Relaxed structures: Fd-3m LuRh2(110) on R3m GeTe(11-20)

2 cells of LuRh2(110) on 3 of GeTe(11-20), with [001] along [1-102]; the film is strained by +2.9% and −2.1% in the plane and −0.3% along its normal. The learned potential PET-MAD placed the film on the substrate, for up to three pairs of terminations. DFT then relaxed up to 6 Å on each side of the interface, with the rest of the substrate held and the rest of the film rigid, and the same atoms of each slab alone.

The interface (33 Ge, 20 Lu, 40 Rh and 33 Te atoms), relaxed in r2SCAN+rVV10:
126
Lattice="4.6005 6.0019 0 -8.358 6.0019 0 0 0 48" pbc="T T F"
Te -0.215 2.761 7.188
Te -4.253 8.762 7.188
Te 0.066 8.762 7.188
Ge -4.338 6.07 7.457
Ge -0.019 6.07 7.457
Ge 4.301 6.07 7.457
Ge -2.24 2.937 9.068
Ge 2.08 2.937 9.068
Ge -1.959 8.939 9.068
Te -6.555 5.783 9.261
Te -2.236 5.783 9.261
Te 2.084 5.783 9.261
Ge -0.087 0.078 11.534
Te -0.178 2.795 11.455
Ge -4.125 6.08 11.534
Ge 0.194 6.08 11.534
Te -4.216 8.796 11.455
Te 0.103 8.796 11.455
Ge -2.038 2.988 13.518
Ge 2.281 2.988 13.518
Te -6.506 5.795 13.518
Te -2.186 5.795 13.518
Te 2.133 5.795 13.518
Ge -1.757 8.99 13.518
Te -0.167 2.794 15.607
Ge -4.057 5.989 15.607
Ge 0.262 5.989 15.607
Ge 4.582 5.989 15.607
Te -4.206 8.796 15.607
Te 0.114 8.796 15.607
Ge -2.038 2.988 17.695
Ge 2.281 2.988 17.695
Te -6.506 5.795 17.695
Te -2.186 5.795 17.695
Te 2.133 5.795 17.695
Ge -1.757 8.99 17.695
Te -0.167 2.794 19.783
Ge -4.057 5.989 19.783
Ge 0.262 5.989 19.783
Ge 4.582 5.989 19.783
Te -4.206 8.796 19.783
Te 0.114 8.796 19.783
Ge -2.038 2.988 21.871
Ge 2.281 2.988 21.871
Te -6.506 5.795 21.871
Te -2.186 5.795 21.871
Te 2.133 5.795 21.871
Ge -1.757 8.99 21.871
Ge 0.26 5.997 23.926
Te -4.142 8.776 23.89
Te 0.156 8.807 23.924
Ge -0.084 0.064 24.045
Te -0.229 2.814 23.969
Ge -4.131 5.968 24.085
Ge 2.159 3.05 25.747
Ge -1.882 9.085 25.805
Te 2.155 5.823 25.94
Te -6.488 5.805 26.059
Te -2.124 5.798 26.403
Ge -2.201 2.997 26.552
Te -4.271 8.866 27.72
Te 0.136 2.861 28.121
Ge -3.925 6.258 28.276
Te -0.351 9.015 28.382
Ge 4.275 5.583 28.664
Ge 1.044 6.309 28.683
Rh -2.386 2.598 29.066
Rh -6.046 5.49 29.165
Rh -1.615 6.6 29.18
Rh 2.317 3.903 29.372
Rh 2.654 6.267 30.575
Lu -4.341 7.833 30.648
Rh -1.644 9.128 30.631
Lu 0.765 1.522 30.663
Lu -3.556 4.61 30.682
Lu -0.287 4.663 30.658
Rh 0.413 7.561 30.891
Rh -3.698 10.607 30.856
Rh -1.92 2.442 31.924
Rh -6.083 5.397 31.947
Rh -1.893 6.897 31.945
Rh 2.387 4.001 32.028
Rh -1.907 4.669 33.234
Lu 0.888 6.151 33.231
Lu 4.111 6.179 33.225
Rh -6.057 7.689 33.191
Lu -0.103 9.141 33.213
Rh 0.203 3.188 33.269
Rh -3.993 6.183 33.312
Lu -3.286 9.162 33.294
Rh -2.011 2.413 34.527
Rh -6.212 5.437 34.539
Rh -1.783 6.914 34.55
Rh 2.386 3.896 34.589
Lu 0.668 1.657 35.811
Lu -3.511 4.658 35.811
Lu -0.286 4.679 35.812
Rh 2.491 6.169 35.81
Lu -4.465 7.68 35.812
Rh 0.401 7.668 35.811
Rh -1.688 9.17 35.81
Rh -3.778 10.669 35.811
Rh -2.027 2.403 37.166
Rh 2.41 3.93 37.167
Rh -6.206 5.404 37.166
Rh -1.769 6.931 37.167
Lu 0.905 6.178 38.323
Lu 4.081 6.153 38.321
Lu -3.274 9.18 38.323
Lu -0.098 9.154 38.321
Rh 0.192 3.161 38.358
Rh -1.893 4.667 38.396
Rh -3.987 6.162 38.358
Rh -6.072 7.668 38.396
Rh -1.92 2.466 39.809
Rh 2.301 3.864 39.811
Rh -6.099 5.467 39.809
Rh -1.878 6.865 39.811
Rh 0.403 7.662 40.725
Rh -3.776 10.663 40.725
Lu 0.594 1.538 40.829
Lu -3.585 4.539 40.829
Lu -0.218 4.785 40.827
Rh 2.494 6.165 40.825
Lu -4.397 7.787 40.827
Rh -1.685 9.166 40.825

The strained slab of Fd-3m LuRh2(110) alone (20 Lu and 40 Rh atoms), relaxed in r2SCAN+rVV10:
60
Lattice="4.6005 6.0019 0 -8.358 6.0019 0 0 0 25.6" pbc="T T F"
Rh -1.822 2.62 7.135
Rh 2.232 3.731 7.137
Rh -6.001 5.621 7.136
Rh -1.948 6.733 7.137
Lu 0.642 1.608 8.145
Lu -3.536 4.609 8.145
Lu -0.233 4.744 8.147
Lu -4.414 7.743 8.15
Rh 2.506 6.178 8.291
Rh -1.673 9.179 8.291
Rh 0.416 7.678 8.364
Rh -3.763 10.68 8.365
Rh -1.994 2.425 9.651
Rh 2.404 3.93 9.651
Rh -6.173 5.426 9.651
Rh -1.774 6.931 9.651
Lu 0.902 6.171 10.805
Lu 4.109 6.187 10.807
Lu -3.276 9.173 10.806
Lu -0.07 9.188 10.806
Rh 0.205 3.178 10.894
Rh -1.885 4.678 10.893
Rh -3.974 6.179 10.894
Rh -6.063 7.679 10.893
Rh -1.983 2.437 12.224
Rh 2.392 3.92 12.225
Rh -6.161 5.438 12.224
Rh -1.787 6.921 12.225
Lu 0.683 1.669 13.458
Lu -3.496 4.67 13.458
Lu -0.272 4.691 13.458
Rh 2.505 6.18 13.456
Lu -4.451 7.691 13.458
Rh 0.416 7.679 13.458
Rh -1.674 9.181 13.456
Rh -3.763 10.68 13.458
Rh -2.012 2.414 14.812
Rh 2.425 3.942 14.814
Rh -6.191 5.415 14.812
Rh -1.754 6.942 14.814
Rh 0.207 3.172 16.004
Rh -1.878 4.678 16.043
Rh -3.972 6.173 16.004
Lu 0.92 6.19 15.969
Lu 4.096 6.164 15.967
Rh -6.057 7.679 16.043
Lu -3.259 9.191 15.969
Lu -0.083 9.165 15.967
Rh -1.905 2.477 17.456
Rh 2.316 3.876 17.457
Rh -6.084 5.478 17.456
Rh -1.863 6.877 17.457
Rh 0.418 7.673 18.372
Rh -3.761 10.674 18.372
Lu 0.608 1.55 18.476
Lu -3.571 4.551 18.476
Lu -0.203 4.797 18.474
Rh 2.508 6.176 18.472
Lu -4.382 7.798 18.474
Rh -1.671 9.177 18.472

The interface (33 Ge, 20 Lu, 40 Rh and 33 Te atoms), relaxed in r2SCAN+rVV10:
126
Lattice="4.6005 6.0019 0 -8.358 6.0019 0 0 0 48" pbc="T T F"
Te -0.215 2.761 6.6
Te -4.253 8.762 6.6
Te 0.066 8.762 6.6
Ge -4.338 6.07 6.87
Ge -0.019 6.07 6.87
Ge 4.301 6.07 6.87
Ge -2.24 2.937 8.481
Ge 2.08 2.937 8.481
Ge -1.959 8.939 8.481
Te -6.555 5.783 8.674
Te -2.236 5.783 8.674
Te 2.084 5.783 8.674
Ge -0.087 0.078 10.946
Te -0.178 2.795 10.867
Ge -4.125 6.08 10.946
Ge 0.194 6.08 10.946
Te -4.216 8.796 10.867
Te 0.103 8.796 10.867
Ge -2.038 2.988 12.931
Ge 2.281 2.988 12.931
Te -6.506 5.795 12.931
Te -2.186 5.795 12.931
Te 2.133 5.795 12.931
Ge -1.757 8.99 12.931
Te -0.167 2.794 15.019
Ge -4.057 5.989 15.019
Ge 0.262 5.989 15.019
Ge 4.582 5.989 15.019
Te -4.206 8.796 15.019
Te 0.114 8.796 15.019
Ge -2.038 2.988 17.107
Ge 2.281 2.988 17.107
Te -6.506 5.795 17.107
Te -2.186 5.795 17.107
Te 2.133 5.795 17.107
Ge -1.757 8.99 17.107
Te -0.167 2.794 19.196
Ge -4.057 5.989 19.196
Ge 0.262 5.989 19.196
Ge 4.582 5.989 19.196
Te -4.206 8.796 19.196
Te 0.114 8.796 19.196
Ge -2.038 2.988 21.284
Ge 2.281 2.988 21.284
Te -6.506 5.795 21.284
Te -2.186 5.795 21.284
Te 2.133 5.795 21.284
Ge -1.757 8.99 21.284
Te -4.165 8.8 23.335
Te -0.151 2.801 23.383
Ge -4.169 5.972 23.427
Te 0.097 8.779 23.357
Ge 0.326 5.918 23.466
Ge 4.437 5.967 23.594
Ge -2.15 3.037 25.283
Ge -1.904 9.048 25.253
Te -6.497 5.79 25.55
Te -2.233 5.803 25.501
Te 2.209 5.818 25.525
Ge -5.805 9.108 25.668
Te -0.058 3.069 27.079
Te -0.05 8.978 27.497
Ge -3.458 5.398 27.935
Te -4.12 9.173 28.258
Lu -6.386 5.405 28.691
Ge -0.065 5.959 28.742
Ge -0.277 1.142 28.786
Rh -0.137 3.699 29.603
Rh -4.311 6.831 29.632
Lu -2.843 2.416 29.846
Lu 2.606 5.115 29.895
Rh -2.179 5.309 29.969
Rh -6.537 8.043 29.965
Lu -1.706 8.169 29.956
Rh -4.548 4.507 30.985
Rh -0.484 1.51 31.202
Rh 0.082 5.939 31.178
Rh -4.365 8.961 31.151
Lu -6.174 6.522 32.163
Rh -0.03 8.239 32.34
Lu 1.365 3.628 32.418
Rh -2.161 9.682 32.446
Lu -1.805 3.746 32.481
Lu -2.92 6.705 32.461
Rh -4.26 11.203 32.455
Rh 2.052 6.775 32.566
Rh -4.516 4.486 33.637
Rh -0.284 1.447 33.74
Rh -0.196 6.007 33.728
Rh -4.385 8.916 33.69
Lu -3.036 2.224 35.013
Rh -0.259 3.714 35.011
Lu -7.215 5.225 35.013
Rh -2.349 5.213 35.013
Lu 2.519 5.204 35.013
Rh -4.438 6.715 35.011
Rh -6.528 8.214 35.013
Lu -1.66 8.205 35.013
Rh -0.363 1.464 36.314
Rh -4.542 4.465 36.314
Rh -0.155 5.964 36.314
Rh -4.333 8.964 36.314
Rh 2.041 6.716 37.62
Rh -0.052 8.214 37.615
Rh -2.138 9.717 37.62
Rh -4.231 11.215 37.615
Lu -1.871 3.698 37.668
Lu 1.354 3.726 37.666
Lu -6.05 6.699 37.668
Lu -2.825 6.727 37.666
Rh -0.356 1.457 38.891
Rh -4.535 4.458 38.891
Rh -0.156 5.963 38.89
Rh -4.335 8.964 38.89
Rh -2.346 5.208 40.141
Rh -6.525 8.209 40.141
Rh -0.256 3.711 40.199
Rh -4.435 6.712 40.199
Lu -2.982 2.278 40.377
Lu 2.467 5.139 40.38
Lu -7.161 5.279 40.377
Lu -1.712 8.14 40.38
Rh -0.523 1.24 41.39
Rh -4.702 4.241 41.39
Rh 0.011 6.183 41.389
Rh -4.168 9.184 41.389

The strained slab of Fd-3m LuRh2(110) alone (20 Lu and 40 Rh atoms), relaxed in r2SCAN+rVV10:
60
Lattice="4.6005 6.0019 0 -8.358 6.0019 0 0 0 25.6" pbc="T T F"
Lu -2.978 2.328 7.113
Rh -0.27 3.706 7.121
Lu 2.432 5.081 7.111
Lu -7.157 5.329 7.113
Rh -4.449 6.707 7.121
Lu -1.747 8.082 7.111
Rh -2.361 5.205 7.255
Rh -6.54 8.206 7.255
Rh -0.469 1.394 8.141
Rh -4.649 4.395 8.141
Rh -0.074 6.018 8.141
Rh -4.253 9.019 8.141
Rh -0.062 8.208 9.533
Rh -4.241 11.209 9.533
Lu -1.85 3.725 9.599
Lu 1.307 3.687 9.6
Lu -6.029 6.726 9.599
Lu -2.872 6.688 9.6
Rh 2.028 6.708 9.575
Rh -2.151 9.709 9.575
Rh -0.345 1.478 10.779
Rh -4.524 4.479 10.779
Rh -0.199 5.935 10.779
Rh -4.378 8.936 10.779
Lu -3.049 2.217 12.121
Rh -0.272 3.707 12.12
Lu -7.228 5.218 12.121
Rh -2.361 5.206 12.121
Lu 2.506 5.197 12.121
Rh -4.451 6.708 12.12
Rh -6.54 8.207 12.121
Lu -1.673 8.198 12.121
Rh -0.376 1.457 13.422
Rh -4.555 4.458 13.422
Rh -0.167 5.957 13.423
Rh -4.346 8.957 13.423
Rh 2.028 6.709 14.728
Rh -0.065 8.207 14.724
Rh -2.151 9.71 14.728
Rh -4.244 11.208 14.724
Lu -1.883 3.691 14.776
Lu 1.342 3.719 14.775
Lu -6.062 6.692 14.776
Lu -2.837 6.72 14.775
Rh -0.369 1.45 16
Rh -4.548 4.451 16
Rh -0.169 5.956 15.999
Rh -4.348 8.957 15.999
Rh -0.269 3.704 17.308
Rh -2.358 5.2 17.25
Rh -4.448 6.705 17.308
Rh -6.537 8.201 17.25
Lu -2.994 2.271 17.486
Lu 2.454 5.132 17.489
Lu -7.173 5.271 17.486
Lu -1.725 8.133 17.489
Rh -0.536 1.233 18.498
Rh -4.715 4.234 18.498
Rh -0.001 6.176 18.498
Rh -4.18 9.177 18.498

The interface (33 Ge, 20 Lu, 40 Rh and 33 Te atoms), relaxed in r2SCAN+rVV10:
126
Lattice="4.6005 6.0019 0 -8.358 6.0019 0 0 0 50.4" pbc="T T F"
Te -0.215 2.761 7.621
Te -4.253 8.762 7.621
Te 0.066 8.762 7.621
Ge -4.338 6.07 7.89
Ge -0.019 6.07 7.89
Ge 4.301 6.07 7.89
Ge -2.24 2.937 9.501
Ge 2.08 2.937 9.501
Ge -1.959 8.939 9.501
Te -6.555 5.783 9.694
Te -2.236 5.783 9.694
Te 2.084 5.783 9.694
Te -0.178 2.795 11.887
Te -4.216 8.796 11.887
Te 0.103 8.796 11.887
Ge -0.087 0.078 11.966
Ge -4.125 6.08 11.966
Ge 0.194 6.08 11.966
Ge -2.038 2.988 13.951
Ge 2.281 2.988 13.951
Te -6.506 5.795 13.951
Te -2.186 5.795 13.951
Te 2.133 5.795 13.951
Ge -1.757 8.99 13.951
Te -0.167 2.794 16.039
Ge -4.057 5.989 16.039
Ge 0.262 5.989 16.039
Ge 4.582 5.989 16.039
Te -4.206 8.796 16.039
Te 0.114 8.796 16.039
Ge -2.038 2.988 18.128
Ge 2.281 2.988 18.128
Te -6.506 5.795 18.128
Te -2.186 5.795 18.128
Te 2.133 5.795 18.128
Ge -1.757 8.99 18.128
Te -0.167 2.794 20.216
Ge -4.057 5.989 20.216
Ge 0.262 5.989 20.216
Ge 4.582 5.989 20.216
Te -4.206 8.796 20.216
Te 0.114 8.796 20.216
Ge -2.038 2.988 22.304
Ge 2.281 2.988 22.304
Te -6.506 5.795 22.304
Te -2.186 5.795 22.304
Te 2.133 5.795 22.304
Ge -1.757 8.99 22.304
Te -4.178 8.806 24.346
Ge -4.116 6 24.436
Ge 0.143 6.002 24.409
Te 0.037 8.805 24.444
Te -0.067 2.786 24.487
Ge 4.507 5.94 24.545
Ge 2.12 3.056 26.339
Te -2.161 5.833 26.393
Te 2.123 5.796 26.446
Ge -1.909 8.978 26.405
Ge -2.105 3.101 26.552
Te -6.539 5.746 26.617
Te -0.076 3.275 28.425
Ge 4.209 5.799 28.38
Te 0.042 8.574 28.449
Ge -3.274 6.306 29.162
Te -4.22 9.199 29.723
Rh -0.325 1.373 30.089
Rh -4.563 4.513 30.103
Ge 0.044 6.209 30.195
Rh -0.173 3.927 30.966
Lu -2.744 2.676 31.145
Lu -6.944 5.608 31.245
Rh -2.194 5.629 31.227
Lu 2.652 5.44 31.324
Rh -4.45 6.95 31.298
Lu -1.601 8.41 31.258
Rh 1.911 2.541 31.5
Rh -4.11 9.281 32.548
Rh 0.061 6.234 32.623
Rh -0.254 1.825 32.658
Rh -4.293 4.766 32.679
Rh 0.113 8.493 33.841
Rh -4.031 11.533 33.84
Lu -1.682 4.022 33.858
Lu 1.505 4.01 33.899
Lu -5.883 7.019 33.896
Lu -2.677 7.017 33.867
Rh 2.195 6.995 33.913
Rh -1.943 10.015 33.876
Rh -0.193 1.766 35.191
Rh -4.37 4.763 35.194
Rh -4.153 9.275 35.177
Rh 0.015 6.29 35.25
Lu -2.869 2.521 36.479
Rh -0.091 4.011 36.477
Lu -7.048 5.522 36.479
Rh -2.181 5.513 36.479
Lu 2.686 5.501 36.479
Rh -4.27 7.012 36.477
Rh -6.36 8.514 36.479
Lu -1.493 8.502 36.479
Rh -0.206 1.747 37.739
Rh -4.385 4.748 37.739
Rh -0.001 6.251 37.842
Rh -4.18 9.252 37.842
Lu -1.696 4.023 39.053
Lu 1.518 4.032 39.063
Lu -5.875 7.024 39.053
Lu -2.661 7.033 39.063
Rh 2.212 7.022 39.07
Rh 0.137 8.52 39.081
Rh -1.967 10.023 39.07
Rh -4.042 11.521 39.081
Rh -0.19 1.806 40.279
Rh -4.369 4.806 40.279
Rh 0.077 6.318 40.508
Rh -4.102 9.319 40.508
Rh -2.187 5.522 41.486
Rh -6.366 8.523 41.486
Rh -0.102 4.008 41.56
Lu 2.689 5.484 41.617
Rh -4.281 7.009 41.56
Lu -1.489 8.485 41.617
Lu -2.75 2.675 41.727
Lu -6.929 5.676 41.727
Rh -0.425 1.488 42.774
Rh -4.604 4.489 42.774

The strained slab of Fd-3m LuRh2(110) alone (20 Lu and 40 Rh atoms), relaxed in r2SCAN+rVV10:
60
Lattice="4.6005 6.0019 0 -8.358 6.0019 0 0 0 25.92" pbc="T T F"
Rh -0.442 1.519 6.665
Rh -4.621 4.52 6.665
Lu -2.77 2.703 7.72
Lu -6.948 5.705 7.72
Lu 2.682 5.519 7.843
Lu -1.498 8.52 7.843
Rh -0.122 4.009 7.909
Rh -4.301 7.01 7.908
Rh -2.206 5.539 7.986
Rh -6.386 8.539 7.986
Rh 0.054 6.327 8.986
Rh -4.126 9.327 8.988
Rh -0.227 1.791 9.173
Rh -4.406 4.793 9.174
Lu -1.71 4.04 10.386
Lu 1.498 4.053 10.361
Lu -5.889 7.041 10.386
Rh 2.198 7.042 10.41
Lu -2.681 7.054 10.361
Rh 0.109 8.536 10.38
Rh -1.981 10.042 10.41
Rh -4.07 11.536 10.381
Rh -0.191 1.799 11.684
Rh -4.37 4.8 11.684
Rh -0.012 6.275 11.652
Rh -4.191 9.277 11.653
Lu -2.887 2.542 12.968
Rh -0.109 4.032 12.967
Lu -7.066 5.543 12.968
Rh -2.198 5.534 12.968
Lu 2.668 5.522 12.969
Rh -4.288 7.033 12.967
Rh -6.377 8.535 12.968
Lu -1.511 8.523 12.969
Rh -0.224 1.768 14.229
Rh -4.403 4.769 14.229
Rh -0.019 6.272 14.332
Rh -4.198 9.273 14.332
Lu -1.713 4.044 15.543
Lu -5.892 7.045 15.543
Lu 1.5 4.053 15.553
Rh 2.194 7.043 15.56
Lu -2.679 7.054 15.553
Rh 0.12 8.542 15.571
Rh -1.985 10.044 15.56
Rh -4.059 11.543 15.571
Rh -0.208 1.827 16.768
Rh -4.387 4.828 16.768
Rh 0.059 6.339 16.998
Rh -4.12 9.34 16.998
Rh -0.12 4.03 18.05
Rh -2.205 5.543 17.976
Rh -4.299 7.03 18.05
Rh -6.384 8.544 17.976
Lu 2.672 5.505 18.107
Lu -1.507 8.506 18.107
Lu -2.768 2.696 18.217
Lu -6.947 5.697 18.217
Rh -0.442 1.509 19.264
Rh -4.621 4.51 19.264
